Relaxed structures: Ir(111) on HfO2(100) (polar orthorhombic hafnia structure)

The metal film is strained to fit the substrate, and the learned potential PET-MAD placed it. DFT then relaxed the substrate's upper half and the film's two nearest planes, with the rest of the film rigid.

The substrate's slab alone (32 Hf and 64 O atoms), relaxed in r2SCAN+rVV10:
96
Lattice="10.0359 0 0 0 10.0897 0 0 0 29.3802" pbc="T T F"
O 0.029 1.264 5.5
O 5.047 1.264 5.5
O 0.029 6.309 5.5
O 5.047 6.309 5.5
O 2.472 3.974 5.725
O 7.49 3.974 5.725
O 2.472 9.019 5.725
O 7.49 9.019 5.725
Hf 1.206 2.541 6.446
Hf 6.223 2.541 6.446
Hf 1.206 7.586 6.446
Hf 6.223 7.586 6.446
Hf 3.811 0.1 6.627
Hf 8.829 0.1 6.627
Hf 3.811 5.145 6.627
Hf 8.829 5.145 6.627
O 2.745 1.667 7.285
O 7.763 1.667 7.285
O 2.745 6.712 7.285
O 7.763 6.712 7.285
O 0.121 3.818 7.59
O 5.139 3.818 7.59
O 0.121 8.863 7.59
O 5.139 8.863 7.59
O 0.131 1.307 8.073
O 5.149 1.307 8.073
O 0.131 6.352 8.073
O 5.149 6.352 8.073
O 2.789 4.288 8.456
O 7.807 4.288 8.456
O 2.789 9.333 8.456
O 7.807 9.333 8.456
Hf 3.814 2.564 9.026
Hf 8.832 2.564 9.026
Hf 3.814 7.609 9.026
Hf 8.832 7.609 9.026
Hf 1.154 0.035 9.335
Hf 6.172 0.035 9.335
Hf 1.154 5.08 9.335
Hf 6.172 5.08 9.335
O 2.147 1.829 9.875
O 7.165 1.829 9.875
O 2.147 6.874 9.875
O 7.165 6.874 9.875
O 4.814 3.781 10.414
O 9.832 3.781 10.414
O 4.814 8.826 10.414
O 9.832 8.826 10.414
O 4.814 1.259 10.576
O 9.832 1.259 10.576
O 4.814 6.303 10.576
O 9.832 6.303 10.576
O 2.193 4.295 11.07
O 7.212 4.314 11.104
O 7.21 9.338 11.07
O 2.192 9.359 11.105
Hf 1.149 2.551 11.638
Hf 6.138 2.56 11.644
Hf 1.119 7.605 11.645
Hf 6.165 7.594 11.639
Hf 3.824 0.059 11.974
Hf 8.824 0.053 11.97
Hf 3.808 5.098 11.97
Hf 8.843 5.102 11.974
O 7.806 6.838 12.55
O 7.583 1.57 12.645
O 2.786 1.792 12.551
O 2.569 6.619 12.645
O 0.175 3.868 12.854
O 5.234 3.931 12.881
O 5.186 8.913 12.851
O 0.21 8.97 12.886
O 0.128 1.386 13.395
O 5.111 1.398 13.391
O 0.094 6.442 13.389
O 5.15 6.433 13.399
O 7.899 4.247 13.792
O 2.851 4.269 13.76
O 2.877 9.295 13.796
O 7.862 9.315 13.761
Hf 3.695 2.568 14.39
Hf 8.715 7.616 14.389
Hf 6.68 0.619 14.49
Hf 9.341 3.033 14.535
Hf 6.183 4.992 14.496
Hf 1.661 5.662 14.489
Hf 4.318 8.075 14.532
Hf 1.161 10.042 14.495
O 2.261 1.504 15.271
O 7.29 6.542 15.272
O 7.991 1.795 15.392
O 5.112 3.613 15.442
O 2.965 6.843 15.395
O 0.083 8.667 15.446
O 0.441 4.375 15.459
O 5.461 9.417 15.457

The substrate's slab alone (32 Hf and 64 O atoms), relaxed in r2SCAN+rVV10:
96
Lattice="10.0359 0 0 0 10.0897 0 0 0 29.3802" pbc="T T F"
O 0.029 1.264 5.5
O 5.047 1.264 5.5
O 0.029 6.309 5.5
O 5.047 6.309 5.5
O 2.472 3.974 5.725
O 7.49 3.974 5.725
O 2.472 9.019 5.725
O 7.49 9.019 5.725
Hf 1.206 2.541 6.446
Hf 6.223 2.541 6.446
Hf 1.206 7.586 6.446
Hf 6.223 7.586 6.446
Hf 3.811 0.1 6.627
Hf 8.829 0.1 6.627
Hf 3.811 5.145 6.627
Hf 8.829 5.145 6.627
O 2.745 1.667 7.285
O 7.763 1.667 7.285
O 2.745 6.712 7.285
O 7.763 6.712 7.285
O 0.121 3.818 7.59
O 5.139 3.818 7.59
O 0.121 8.863 7.59
O 5.139 8.863 7.59
O 0.131 1.307 8.073
O 5.149 1.307 8.073
O 0.131 6.352 8.073
O 5.149 6.352 8.073
O 2.789 4.288 8.456
O 7.807 4.288 8.456
O 2.789 9.333 8.456
O 7.807 9.333 8.456
Hf 3.814 2.564 9.026
Hf 8.832 2.564 9.026
Hf 3.814 7.609 9.026
Hf 8.832 7.609 9.026
Hf 1.154 0.035 9.335
Hf 6.172 0.035 9.335
Hf 1.154 5.08 9.335
Hf 6.172 5.08 9.335
O 2.147 1.829 9.875
O 7.165 1.829 9.875
O 2.147 6.874 9.875
O 7.165 6.874 9.875
O 4.814 3.781 10.414
O 9.832 3.781 10.414
O 4.814 8.826 10.414
O 9.832 8.826 10.414
O 4.814 1.259 10.576
O 9.832 1.259 10.576
O 4.814 6.303 10.576
O 9.832 6.303 10.576
O 2.162 4.322 11.085
O 7.18 4.322 11.085
O 2.162 9.367 11.085
O 7.18 9.367 11.085
Hf 1.156 2.553 11.652
Hf 6.173 2.553 11.652
Hf 1.156 7.598 11.652
Hf 6.173 7.598 11.652
Hf 3.812 0.032 11.956
Hf 8.83 0.032 11.956
Hf 3.812 5.077 11.956
Hf 8.83 5.077 11.956
O 2.783 1.749 12.531
O 7.801 1.749 12.531
O 2.783 6.794 12.531
O 7.801 6.794 12.531
O 0.133 3.827 12.91
O 5.151 3.827 12.91
O 0.133 8.872 12.91
O 5.151 8.872 12.91
O 0.118 1.291 13.398
O 5.136 1.291 13.398
O 0.118 6.336 13.398
O 5.136 6.336 13.398
O 2.741 4.177 13.69
O 7.758 4.177 13.69
O 2.741 9.222 13.69
O 7.758 9.222 13.69
Hf 3.81 2.615 14.357
Hf 8.828 2.615 14.357
Hf 3.81 7.66 14.357
Hf 8.828 7.66 14.357
Hf 1.206 0.012 14.536
Hf 6.223 0.012 14.536
Hf 1.206 5.057 14.536
Hf 6.223 5.057 14.536
O 2.475 1.442 15.259
O 7.493 1.442 15.259
O 2.475 6.487 15.259
O 7.493 6.487 15.259
O 0.027 3.782 15.482
O 5.045 3.782 15.482
O 0.027 8.827 15.482
O 5.045 8.827 15.482

The strained film alone (60 Ir atoms), relaxed in r2SCAN+rVV10:
60
Lattice="10.0359 0 0 0 10.0897 0 0 0 29.3802" pbc="T T F"
Ir 5.065 0.05 17.917
Ir 7.741 0.723 17.917
Ir 0.382 1.395 17.917
Ir 3.058 2.068 17.917
Ir 5.734 2.741 17.917
Ir 8.41 3.413 17.917
Ir 1.051 4.086 17.917
Ir 3.727 4.759 17.917
Ir 6.403 5.431 17.917
Ir 9.079 6.104 17.917
Ir 1.72 6.777 17.917
Ir 4.396 7.449 17.917
Ir 7.072 8.122 17.917
Ir 9.748 8.795 17.917
Ir 2.389 9.467 17.917
Ir 9.289 0.257 20.053
Ir 1.93 0.929 20.053
Ir 4.606 1.602 20.053
Ir 7.282 2.275 20.053
Ir 9.959 2.947 20.053
Ir 2.599 3.62 20.053
Ir 5.275 4.293 20.053
Ir 7.951 4.965 20.053
Ir 0.592 5.638 20.053
Ir 3.268 6.31 20.053
Ir 5.944 6.983 20.053
Ir 8.62 7.656 20.053
Ir 1.261 8.328 20.053
Ir 3.937 9.001 20.053
Ir 6.613 9.674 20.053
Ir 3.478 0.465 22.189
Ir 6.155 1.138 22.189
Ir 8.831 1.81 22.189
Ir 1.471 2.483 22.189
Ir 4.148 3.156 22.189
Ir 6.824 3.828 22.189
Ir 9.5 4.501 22.189
Ir 2.14 5.174 22.189
Ir 4.817 5.846 22.189
Ir 7.493 6.519 22.189
Ir 0.133 7.191 22.189
Ir 2.809 7.864 22.189
Ir 5.486 8.537 22.189
Ir 8.162 9.209 22.189
Ir 0.802 9.882 22.189
Ir 5.04 0.017 24.403
Ir 7.716 0.689 24.403
Ir 0.356 1.362 24.403
Ir 3.032 2.034 24.403
Ir 5.709 2.707 24.403
Ir 8.385 3.38 24.403
Ir 1.025 4.052 24.403
Ir 3.701 4.725 24.403
Ir 6.378 5.398 24.403
Ir 9.054 6.07 24.403
Ir 1.694 6.743 24.403
Ir 4.37 7.416 24.403
Ir 7.047 8.088 24.403
Ir 9.723 8.761 24.403
Ir 2.363 9.434 24.403
